Relaxed crystal structures

GeSeS3 (R-3m), relaxed in r2SCAN+rVV10:
{"group": "R-3m", "cell": {"a": 7.212, "c": 16.332}, "sites": [["Ge", "6c", 0, 0, 0.2277], ["Se", "6c", 0, 0, 0.0893], ["S", "18h", 0.1613, 0.8387, 0.3962]]}

GeSeS3 (C2221), relaxed in r2SCAN+rVV10:
{"group": "C222_1", "cell": {"a": 5.256, "b": 18.651, "c": 5.243}, "sites": [["Ge", "4b", 0, 0.0659, 0.25], ["Se", "4b", 0, 0.6969, 0.25], ["S", "4a", 0.251, 0, 0], ["S", "8c", 0.2683, 0.1271, 0.4999]]}

GeSeS3 (Pc), relaxed in r2SCAN+rVV10:
{"group": "Pc", "cell": {"a": 41.127, "b": 8.294, "c": 6.016, "beta": 90.56}, "sites": [["Ge", "2a", 0, 0.1197, 0], ["Ge", "2a", 0.0702, 0.6235, 0.4535], ["Ge", "2a", 0.1415, 0.1245, 0.9041], ["Ge", "2a", 0.213, 0.6238, 0.3603], ["Ge", "2a", 0.2842, 0.1237, 0.8162], ["Ge", "2a", 0.3557, 0.6247, 0.2729], ["Ge", "2a", 0.4276, 0.1239, 0.7302], ["Ge", "2a", 0.4957, 0.6153, 1.1592], ["S", "2a", 0.0527, 0.1409, 0.0814], ["S", "2a", 0.1234, 0.6374, 0.5241], ["S", "2a", 0.1944, 0.14, 0.983], ["S", "2a", 0.2659, 0.6398, 0.4392], ["S", "2a", 0.3371, 0.1391, 0.8949], ["S", "2a", 0.4086, 0.6408, 0.353], ["S", "2a", 0.4808, 0.145, 0.7971], ["S", "2a", 0.5498, 0.6166, 0.1918], ["S", "2a", 0.9844, 0.1148, 0.643], ["S", "2a", 0.0527, 0.6067, 0.1018], ["S", "2a", 0.1253, 0.1093, 0.5497], ["S", "2a", 0.1967, 0.61, 1.0058], ["S", "2a", 0.2679, 0.1098, 0.4619], ["S", "2a", 0.3396, 0.6095, 0.9182], ["S", "2a", 0.411, 0.1084, 0.3764], ["S", "2a", 0.4777, 0.6135, 0.8092], ["Se", "2a", 0.5627, 0.8519, 1.0392], ["Se", "2a", 0.5644, 0.7735, 0.6637], ["Se", "2a", 0.6145, 0.6402, 0.6167], ["Se", "2a", 0.6478, 0.8394, 0.4603], ["Se", "2a", 0.6449, 0.75, 1.0853], ["Se", "2a", 0.6948, 0.6253, 0.0187], ["Se", "2a", 0.726, 0.84, 0.87], ["Se", "2a", 0.7332, 0.7496, 0.5038], ["S", "2a", 0.781, 0.626, 0.5], ["S", "2a", 0.8147, 0.794, 0.4037], ["S", "2a", 0.8159, 0.8014, 0.063], ["S", "2a", 0.848, 0.627, -0.0424], ["S", "2a", 0.8937, 0.7133, 0.0288], ["S", "2a", 0.908, 0.8643, 0.776], ["S", "2a", 0.9277, 0.7199, 0.5358], ["S", "2a", 0.9746, 0.6616, 0.6306]]}

GeSeS3 (Pbcm), relaxed in r2SCAN+rVV10:
{"group": "Pbcm", "cell": {"a": 7.197, "b": 10.526, "c": 6.974}, "sites": [["Ge", "4c", 0.9433, 0.25, 0], ["S", "4d", 0.1382, 0.2607, 0.25], ["S", "8e", 0.7705, 0.0737, -0.0002], ["Se", "4d", 0.5955, 0.1185, 0.25]]}

GeSeS3 (I-42m), relaxed in r2SCAN+rVV10:
{"group": "I-42m", "cell": {"a": 12.27, "c": 7.219}, "sites": [["Ge", "8f", 0.2031, 0, 0], ["Se", "8i", 0.1715, 0.1715, 0.3501], ["S", "8i", 0.105, 0.105, 0.8115], ["S", "16j", 0.1013, 0.3072, 0.1879]]}

GeSeS3 (C2), relaxed in r2SCAN+rVV10:
{"group": "C2", "cell": {"a": 8.476, "b": 11.077, "c": 7.055, "beta": 126.31}, "sites": [["Ge", "4c", 0.2494, 0, -0.0089], ["Se", "4c", 0.0741, 0.9328, 0.3133], ["S", "4c", 0.2435, 0.0718, 0.2842], ["S", "4c", 0.3524, 0.1467, 0.8666], ["S", "4c", 0.4697, 0.8483, 0.1208]]}

GeSeS3 (C2), relaxed in r2SCAN+rVV10:
{"group": "C2", "cell": {"a": 10.887, "b": 5.4, "c": 68.658, "beta": 91.89}, "sites": [["Ge", "4c", 0.9762, -0.0001, 0.0257], ["Ge", "4c", 0.2445, 0, 0.0943], ["Ge", "4c", 0.5134, -0.0002, 0.1628], ["Ge", "4c", 0.7798, -0.0036, 0.2314], ["Ge", "4c", 0.7922, 0.4999, 0.0428], ["Ge", "4c", 0.0606, 0.5, 0.1114], ["Ge", "4c", 0.3294, 0.4992, 0.18], ["Ge", "4c", 0.5961, 0.4984, 0.2479], ["S", "4c", 0.9484, 0.2502, 0.0509], ["S", "4c", 0.2168, 0.2502, 0.1195], ["S", "4c", 0.4856, 0.2492, 0.1881], ["S", "4c", 0.7507, 0.2474, 0.2567], ["S", "4c", 0.82, 0.7502, 0.0176], ["S", "4c", 0.0883, 0.7502, 0.0862], ["S", "4c", 0.3571, 0.7498, 0.1548], ["S", "4c", 0.624, 0.7488, 0.2226], ["S", "4c", 0.1342, 0.7565, 0.0343], ["S", "4c", 0.4025, 0.7566, 0.1029], ["S", "4c", 0.6716, 0.7562, 0.1712], ["S", "4c", 0.9371, 0.7523, 0.2401], ["S", "2a", 0, 0.2443, 0], ["S", "4c", 0.2684, 0.2443, 0.0686], ["S", "4c", 0.5367, 0.2444, 0.1371], ["S", "4c", 0.8057, 0.2425, 0.2058], ["S", "4c", 0.063, 0.2406, 0.2735], ["Se", "4c", 0.0996, 0.0102, 0.2994], ["Se", "4c", -0.0681, 0.7383, 0.3009], ["Se", "4c", 0.7801, 0.0364, 0.3073], ["Se", "4c", 0.7592, 0.0836, 0.3412], ["Se", "4c", 0.6003, 0.8086, 0.349], ["Se", "4c", 0.4418, 0.1105, 0.3504], ["Se", "4c", 0.4113, 0.134, 0.384], ["Se", "4c", 0.2531, 0.8423, 0.3893], ["S", "4c", 0.1057, 0.1052, 0.3981], ["S", "4c", 0.0883, 0.0473, 0.4274], ["S", "4c", 0.9446, 0.7993, 0.4307], ["S", "4c", 0.7982, 1.0225, 0.4375], ["S", "4c", 0.796, 0.0256, 0.4676], ["S", "4c", 0.6721, 0.7646, 0.4766], ["S", "4c", 0.5058, 0.9425, 0.476], ["S", "2b", 0, 0.6684, 0.5]]}

GeSeS3 (Cmcm), relaxed in r2SCAN+rVV10:
{"group": "Cmcm", "cell": {"a": 11.582, "b": 6.991, "c": 12.919}, "sites": [["Ge", "8f", 0, 0.8287, 0.063], ["S", "8f", 0, 0.1349, 0.1103], ["S", "16h", 0.1604, 0.6709, 0.1107], ["Se", "8g", 0.2148, 0.8297, 0.25]]}

GeSeS3 (P1), relaxed in r2SCAN+rVV10:
{"group": "P1", "cell": {"a": 6.084, "b": 5.36, "c": 68.48, "alpha": 90.58, "beta": 91.81, "gamma": 116.06}, "sites": [["Ge", "1a", 0.9524, 0.9762, 0.0257], ["Ge", "1a", 0.049, 0.0176, 0.9742], ["Ge", "1a", 0.487, 0.253, 0.0944], ["Ge", "1a", 0.5143, 0.7409, 0.9056], ["Ge", "1a", 0.0226, 0.53, 0.163], ["Ge", "1a", 0.979, 0.4636, 0.8369], ["Ge", "1a", 0.5531, 0.8015, 0.2317], ["Ge", "1a", 0.4491, 0.1872, 0.7683], ["Ge", "1a", 0.5837, 0.2943, 0.0429], ["Ge", "1a", 0.4177, 0.6995, 0.957], ["Ge", "1a", 0.1183, 0.5712, 0.1115], ["Ge", "1a", 0.883, 0.4228, 0.8884], ["Ge", "1a", 0.6537, 0.8475, 0.1803], ["Ge", "1a", 0.3478, 0.1452, 0.8197], ["Ge", "1a", 0.1847, 0.1221, 0.2482], ["Ge", "1a", 0.8192, 0.8752, 0.7516], ["S", "1a", 0.8969, 0.2021, 0.0511], ["S", "1a", 0.1049, 0.2924, 0.9488], ["S", "1a", 0.4316, 0.479, 0.1197], ["S", "1a", 0.5701, 0.0157, 0.8802], ["S", "1a", 0.9669, 0.7551, 0.1884], ["S", "1a", 0.0351, 0.738, 0.8115], ["S", "1a", 0.4951, 1.0274, 0.2571], ["S", "1a", 0.512, 0.463, 0.7429], ["S", "1a", 0.6395, 0.5692, 0.0175], ["S", "1a", 0.3622, 0.9254, 0.9824], ["S", "1a", 0.1741, 0.8459, 0.0862], ["S", "1a", 0.8276, 0.6487, 0.9137], ["S", "1a", 0.7096, 0.1227, 0.1549], ["S", "1a", 0.2922, 0.3712, 0.845], ["S", "1a", 0.2411, 0.3971, 0.2228], ["S", "1a", 0.7617, 0.0972, 0.777], ["S", "1a", 0.2684, 0.8902, 0.0343], ["S", "1a", 0.7338, 0.6135, 0.9656], ["S", "1a", 0.803, 0.1671, 0.1029], ["S", "1a", 0.1991, 0.3369, 0.8969], ["S", "1a", 0.3391, 0.4441, 0.1714], ["S", "1a", 0.6634, 0.0592, 0.8284], ["S", "1a", 0.8676, 0.7141, 0.2404], ["S", "1a", 0.1354, 0.7842, 0.7593], ["S", "1a", 0.0005, 0.2431, -0.0001], ["S", "1a", 0.5351, 0.5199, 0.0686], ["S", "1a", 0.4658, 0.9664, 0.9313], ["S", "1a", 0.0696, 0.7966, 0.1373], ["S", "1a", 0.9311, 0.6897, 0.8626], ["S", "1a", 0.6055, 0.0721, 0.2061], ["S", "1a", 0.3955, 0.4111, 0.7939], ["S", "1a", 0.1184, 0.3363, 0.2738], ["S", "1a", 0.8705, 0.1129, 0.724], ["Se", "1a", 0.1961, 0.1477, 0.2999], ["Se", "1a", 0.8623, 0.7081, 0.3019], ["Se", "1a", 0.5602, 0.8607, 0.3078], ["Se", "1a", 0.5161, 0.8953, 0.3417], ["Se", "1a", 0.1982, 0.4561, 0.3488], ["Se", "1a", 0.8843, 0.6013, 0.3519], ["Se", "1a", 0.8151, 0.5865, 0.3857], ["Se", "1a", 0.4986, 0.1304, 0.3897], ["Se", "1a", 0.1816, 0.2649, 0.3952], ["Se", "1a", 0.1151, 0.2235, 0.4291], ["Se", "1a", 0.7982, 0.7686, 0.433], ["Se", "1a", 0.4799, 0.9063, 0.437], ["Se", "1a", 0.4128, 0.8818, 0.4708], ["Se", "1a", 0.0973, 0.434, 0.4762], ["Se", "1a", 0.7817, 0.5774, 0.4803], ["Se", "1a", 0.7233, 0.5288, 0.5141], ["S", "1a", 0.4105, 0.1069, 0.517], ["S", "1a", 0.1328, 0.1985, 0.5256], ["S", "1a", 0.1198, 0.1611, 0.5557], ["S", "1a", 0.8516, 0.7687, 0.5614], ["S", "1a", 0.5301, 0.8057, 0.5609], ["S", "1a", 0.4897, 0.9139, 0.5893], ["S", "1a", 0.4515, 0.5852, 0.6062], ["S", "1a", 0.0864, 0.3082, 0.6058], ["S", "1a", 0.93, 0.4571, 0.6264], ["S", "1a", 0.9726, 0.3157, 0.6534], ["S", "1a", 0.6784, -0.0678, 0.6558], ["S", "1a", 0.3875, 0.0271, 0.6588], ["S", "1a", 0.4278, 0.2019, 0.6863], ["S", "1a", 0.2554, 0.8886, 0.7057], ["S", "1a", 0.8974, 0.8221, 0.7055]]}

GeSeS3 (C2/c), relaxed in r2SCAN+rVV10:
{"group": "C2/c", "cell": {"a": 7.309, "b": 20.636, "c": 6.967, "beta": 105.43}, "sites": [["Ge", "4e", 0, 0.1643, 0.25], ["Ge", "4e", 0, 0.8356, 0.25], ["Se", "8f", 0.2216, 0.0444, 0.0578], ["S", "8f", 0.0086, 0.2321, 0.5026], ["S", "8f", 0.23, 0.3932, 0.6756], ["S", "8f", 0.2319, 0.3935, 0.1836]]}

GeS4 (C2/c), no spin, relaxed in r2SCAN+rVV10:
{"group": "C2/c", "cell": {"a": 7.306, "b": 20.574, "c": 6.906, "beta": 106.1}, "sites": [["Ge", "4e", 0, 0.1641, 0.25], ["Ge", "4e", 0, 0.836, 0.25], ["S", "8f", 0.2102, 0.0493, 0.0578], ["S", "8f", 0.0128, 0.2323, 0.5044], ["S", "8f", 0.232, 0.3954, 0.6831], ["S", "8f", 0.234, 0.3961, 0.1701]]}

GeS4 (P1), no spin, relaxed in r2SCAN+rVV10:
{"group": "P1", "cell": {"a": 6.047, "b": 5.388, "c": 68.129, "alpha": 91.01, "beta": 89.2, "gamma": 116.38}, "sites": [["Ge", "1a", 0.9524, 0.9762, 0.0257], ["Ge", "1a", 0.0731, 0.0251, 0.9739], ["Ge", "1a", 0.4555, 0.2435, 0.0948], ["Ge", "1a", 0.57, 0.758, 0.9048], ["Ge", "1a", -0.0406, 0.5109, 0.164], ["Ge", "1a", 1.066, 0.49, 0.8356], ["Ge", "1a", 0.4577, 0.7739, 0.2331], ["Ge", "1a", 0.5672, 0.2227, 0.7665], ["Ge", "1a", 0.5763, 0.2922, 0.043], ["Ge", "1a", 0.4493, 0.7091, 0.9566], ["Ge", "1a", 0.0794, 0.5596, 0.1122], ["Ge", "1a", 0.9461, 0.4419, 0.8874], ["Ge", "1a", 0.5831, 0.8266, 0.1814], ["Ge", "1a", 0.4422, 0.1736, 0.8182], ["Ge", "1a", 0.0803, 0.0942, 0.2499], ["Ge", "1a", 0.9444, 0.9122, 0.7496], ["S", "1a", 0.8861, 0.1988, 0.0512], ["S", "1a", 0.1396, 0.3027, 0.9484], ["S", "1a", 0.3893, 0.4662, 0.1203], ["S", "1a", 0.6364, 0.0355, 0.8793], ["S", "1a", 0.8929, 0.733, 0.1895], ["S", "1a", 0.1327, 0.7671, 0.8101], ["S", "1a", 0.3846, 0.9907, 0.2586], ["S", "1a", 0.6405, 0.5009, 0.741], ["S", "1a", 0.6428, 0.5698, 0.0176], ["S", "1a", 0.383, 0.9317, 0.982], ["S", "1a", 0.1458, 0.8371, 0.0867], ["S", "1a", 0.8799, 0.6647, 0.9129], ["S", "1a", 0.6497, 0.1044, 0.1559], ["S", "1a", 0.3759, 0.3965, 0.8437], ["S", "1a", 0.1488, 0.3702, 0.2244], ["S", "1a", 0.8764, 0.1314, 0.7752], ["S", "1a", 0.2647, 0.8897, 0.0344], ["S", "1a", 0.7616, 0.6225, 0.9652], ["S", "1a", 0.7678, 0.157, 0.1035], ["S", "1a", 0.2585, 0.3554, 0.8961], ["S", "1a", 0.2721, 0.4245, 0.1726], ["S", "1a", 0.7541, 0.0871, 0.827], ["S", "1a", 0.7682, 0.6868, 0.2422], ["S", "1a", 0.2574, 0.8211, 0.7574], ["S", "1a", 0.0125, 0.2456, -0.0002], ["S", "1a", 0.5156, 0.5128, 0.0689], ["S", "1a", 0.5094, 0.9784, 0.9307], ["S", "1a", 0.0187, 0.7801, 0.1381], ["S", "1a", 1.0062, 0.7112, 0.8615], ["S", "1a", 0.5226, 0.0464, 0.2073], ["S", "1a", 0.5021, 0.4418, 0.7923], ["S", "1a", 0.0138, 0.2833, 0.2776], ["S", "1a", 1.0111, 0.1547, 0.7219], ["S", "1a", -0.0172, -0.0254, 0.2966], ["S", "1a", 0.6237, 0.6781, 0.2968], ["S", "1a", 0.4338, 0.8278, 0.3151], ["S", "1a", 0.439, 0.7037, 0.3433], ["S", "1a", 0.1305, 0.329, 0.3461], ["S", "1a", 0.8475, 0.4411, 0.3499], ["S", "1a", 0.8134, 0.4896, 0.3798], ["S", "1a", 0.5238, 0.1207, 0.3885], ["S", "1a", 0.2409, 0.2305, 0.3947], ["S", "1a", 0.1991, 0.2043, 0.4247], ["S", "1a", 0.9057, 0.8166, 0.4293], ["S", "1a", 0.6162, 0.9115, 0.4355], ["S", "1a", 0.583, 0.9086, 0.4657], ["S", "1a", 0.2962, 0.5288, 0.4726], ["S", "1a", 1.0027, 0.6255, 0.4776], ["S", "1a", 0.9577, 0.6095, 0.5076], ["S", "1a", 0.6732, 0.217, 0.5129], ["S", "1a", 0.382, 0.2969, 0.5214], ["S", "1a", 0.3496, 0.2476, 0.5515], ["S", "1a", 1.0759, 0.8506, 0.5562], ["S", "1a", 0.753, 0.8871, 0.5567], ["S", "1a", 0.7047, 0.9898, 0.5854], ["S", "1a", 0.6673, 0.6633, 0.6024], ["S", "1a", 0.3016, 0.3766, 0.6024], ["S", "1a", 1.1278, 0.5135, 0.6231], ["S", "1a", 1.158, 0.3692, 0.6502], ["S", "1a", 0.861, -0.0152, 0.6529], ["S", "1a", 0.566, 0.0767, 0.656], ["S", "1a", 0.5915, 0.2462, 0.6836], ["S", "1a", 0.4033, 0.9305, 0.7032], ["S", "1a", 1.044, 0.8684, 0.7031]]}

GeSeS3 (Pna21), relaxed in r2SCAN+rVV10:
{"group": "Pna2_1", "cell": {"a": 7.33, "b": 13.693, "c": 5.087}, "sites": [["Ge", "4a", 0.055, 0.0847, 0], ["Se", "4a", 0.0005, 0.3366, 0.0544], ["S", "4a", 0.064, 0.7999, 0.7662], ["S", "4a", 0.1718, 0.9611, 0.2314], ["S", "4a", 0.2151, 0.6417, 0.2574]]}
